Relaxed structures: Pnnm RuSb2(010) on P42/mnm SnO2(101)

3 cells of RuSb2(010) on 2 of SnO2(101), with [100] along [10-1]; the film is strained by −1.0% and −3.8% in the plane and +1.7% along its normal. The learned potential PET-MAD placed the film on the substrate, for up to three pairs of terminations. DFT then relaxed up to 6 Å on each side of the interface, with the rest of the substrate held and the rest of the film rigid, and the same atoms of each slab alone.

The interface (56 O, 21 Ru, 42 Sb and 28 Sn atoms), relaxed in r2SCAN+rVV10:
147
Lattice="0 5.7317 0 -9.5039 0 0 0 0 56" pbc="T T F"
O -8.627 0.989 7.133
O -3.876 0.989 7.133
O -8.009 3.851 7.131
O -3.257 3.851 7.131
Sn -7.309 2.227 8.005
Sn -2.557 2.227 8.005
Sn -9.322 5.092 8.005
Sn -4.57 5.092 8.005
O -6.218 0.513 8.703
O -1.466 0.513 8.703
O -5.663 3.379 8.706
O -0.911 3.379 8.706
O -8.049 2.027 9.886
O -3.297 2.027 9.886
O -8.584 4.892 9.887
O -3.832 4.892 9.887
Sn -7.097 0.357 10.612
Sn -2.345 0.357 10.612
Sn -4.784 3.222 10.613
Sn -0.032 3.222 10.613
O -5.679 1.568 11.433
O -0.927 1.568 11.433
O -6.204 4.433 11.431
O -1.452 4.433 11.431
O -8.052 0.232 12.46
O -3.3 0.232 12.46
O -8.58 3.098 12.46
O -3.828 3.098 12.46
Sn -4.752 1.436 13.272
Sn 0 1.436 13.272
Sn -7.128 4.302 13.272
Sn -2.376 4.302 13.272
O -6.204 2.64 14.084
O -1.452 2.64 14.084
O -5.676 5.506 14.084
O -0.923 5.506 14.084
O -8.58 1.306 15.117
O -3.828 1.306 15.117
O -8.052 4.172 15.117
O -3.3 4.172 15.117
Sn -7.128 2.51 15.929
Sn -2.376 2.51 15.929
Sn -4.752 5.376 15.929
Sn 0 5.376 15.929
O -6.204 0.848 16.742
O -1.452 0.848 16.742
O -5.676 3.714 16.742
O -0.923 3.714 16.742
O -8.052 2.38 17.774
O -3.3 2.38 17.774
O -8.58 5.246 17.774
O -3.828 5.246 17.774
Sn -7.128 0.718 18.586
Sn -2.376 0.718 18.586
Sn -4.752 3.584 18.586
Sn 0 3.584 18.586
O -5.676 1.922 19.399
O -0.923 1.922 19.399
O -6.204 4.788 19.399
O -1.452 4.788 19.399
O -8.03 0.556 20.416
O -3.3 0.602 20.427
O -8.545 3.442 20.405
O -3.837 3.476 20.453
Sn -0.011 1.754 21.153
Sn -4.742 1.796 21.278
Sn -7.075 4.656 21.26
Sn -2.364 4.701 21.265
O -1.389 3.035 21.997
O -0.923 0.167 22.107
O -6.195 2.982 22.109
O -5.649 0.163 22.2
O -8.595 1.698 22.89
O -3.708 1.682 23.076
O -8.018 4.544 23.073
O -3.231 4.528 23.131
Sn -2.203 2.84 23.817
Sn -7.287 2.772 23.872
Sn -9.31 0.118 23.96
Sn -4.588 0.033 24.081
O -0.763 4.223 24.739
O -5.669 3.572 24.794
O -1.194 1.31 24.863
O -7.632 0.899 25.114
Sb -9.023 3.242 26.198
Sb -2.787 3.222 26.5
Sb -5.824 3.166 26.705
Ru -7.438 1.31 27.321
Ru -1.107 1.453 27.267
Ru -4.242 1.288 27.397
Sb -9.035 5.213 28.186
Sb -2.602 5.29 28.322
Sb -5.874 5.323 28.373
Sb -7.438 2.319 29.694
Sb -4.226 2.329 29.742
Sb -1.059 2.331 29.673
Ru -9.002 4.168 30.672
Ru -5.83 4.162 30.686
Ru -2.646 4.171 30.689
Sb -7.41 0.277 31.664
Sb -4.242 0.277 31.664
Sb -1.074 0.277 31.664
Sb -8.992 3.143 33.098
Sb -5.824 3.143 33.098
Sb -2.657 3.143 33.098
Ru -7.409 1.296 34.083
Ru -4.241 1.296 34.083
Ru -1.073 1.296 34.083
Sb -8.993 5.182 35.07
Sb -5.825 5.182 35.07
Sb -2.657 5.182 35.07
Sb -7.41 2.316 36.503
Sb -4.242 2.316 36.503
Sb -1.074 2.316 36.503
Ru -8.994 4.162 37.489
Ru -5.826 4.162 37.489
Ru -2.658 4.162 37.489
Sb -7.41 0.277 38.474
Sb -4.242 0.277 38.474
Sb -1.074 0.277 38.474
Sb -8.992 3.143 39.908
Sb -5.824 3.143 39.908
Sb -2.657 3.143 39.908
Ru -7.409 1.296 40.893
Ru -4.241 1.296 40.893
Ru -1.073 1.296 40.893
Sb -8.993 5.182 41.88
Sb -5.825 5.182 41.88
Sb -2.657 5.182 41.88
Sb -7.41 2.316 43.313
Sb -4.242 2.316 43.313
Sb -1.074 2.316 43.313
Ru -8.996 4.154 44.3
Ru -5.828 4.154 44.3
Ru -2.66 4.154 44.3
Sb -7.411 0.268 45.259
Sb -4.243 0.268 45.259
Sb -1.075 0.268 45.259
Sb -8.99 3.133 46.758
Sb -5.822 3.133 46.758
Sb -2.654 3.133 46.758
Ru -7.407 1.217 47.581
Ru -4.239 1.217 47.581
Ru -1.071 1.217 47.581
Sb -8.993 5.196 48.797
Sb -5.825 5.196 48.797
Sb -2.657 5.196 48.797

The strained slab of Pnnm RuSb2(010) alone (21 Ru and 42 Sb atoms), relaxed in r2SCAN+rVV10:
63
Lattice="0 5.7317 0 -9.5039 0 0 0 0 35.84" pbc="T T F"
Sb -8.752 3.233 6.631
Sb -5.584 3.232 6.631
Sb -2.416 3.232 6.631
Ru -7.168 1.459 7.839
Ru -4 1.459 7.839
Ru -0.832 1.459 7.839
Sb -8.753 5.274 8.663
Sb -5.585 5.274 8.662
Sb -2.417 5.274 8.662
Sb -7.169 2.428 10.142
Sb -4.001 2.428 10.142
Sb -0.833 2.428 10.142
Ru -8.753 4.259 11.114
Ru -5.585 4.259 11.114
Ru -2.417 4.259 11.114
Sb -7.17 0.362 12.095
Sb -4.002 0.362 12.095
Sb -0.834 0.362 12.095
Sb -8.752 3.227 13.529
Sb -5.584 3.227 13.529
Sb -2.417 3.227 13.529
Ru -7.168 1.381 14.514
Ru -4 1.381 14.514
Ru -0.832 1.381 14.514
Sb -8.753 5.267 15.501
Sb -5.585 5.267 15.501
Sb -2.417 5.267 15.501
Sb -7.17 2.401 16.934
Sb -4.002 2.401 16.934
Sb -0.834 2.401 16.934
Ru -8.754 4.247 17.92
Ru -5.586 4.247 17.92
Ru -2.418 4.247 17.92
Sb -7.17 0.362 18.905
Sb -4.002 0.362 18.905
Sb -0.834 0.362 18.905
Sb -8.752 3.227 20.339
Sb -5.584 3.227 20.339
Sb -2.417 3.227 20.339
Ru -7.168 1.381 21.324
Ru -4 1.381 21.324
Ru -0.832 1.381 21.324
Sb -8.753 5.267 22.31
Sb -5.585 5.267 22.31
Sb -2.417 5.267 22.31
Sb -7.17 2.401 23.743
Sb -4.002 2.401 23.743
Sb -0.834 2.401 23.743
Ru -8.756 4.238 24.731
Ru -5.588 4.238 24.731
Ru -2.42 4.238 24.731
Sb -7.171 0.353 25.69
Sb -4.003 0.353 25.69
Sb -0.835 0.353 25.69
Sb -8.75 3.218 27.189
Sb -5.582 3.218 27.189
Sb -2.414 3.218 27.189
Ru -7.167 1.301 28.011
Ru -3.999 1.301 28.011
Ru -0.831 1.301 28.011
Sb -8.753 5.281 29.227
Sb -5.585 5.281 29.227
Sb -2.417 5.281 29.227
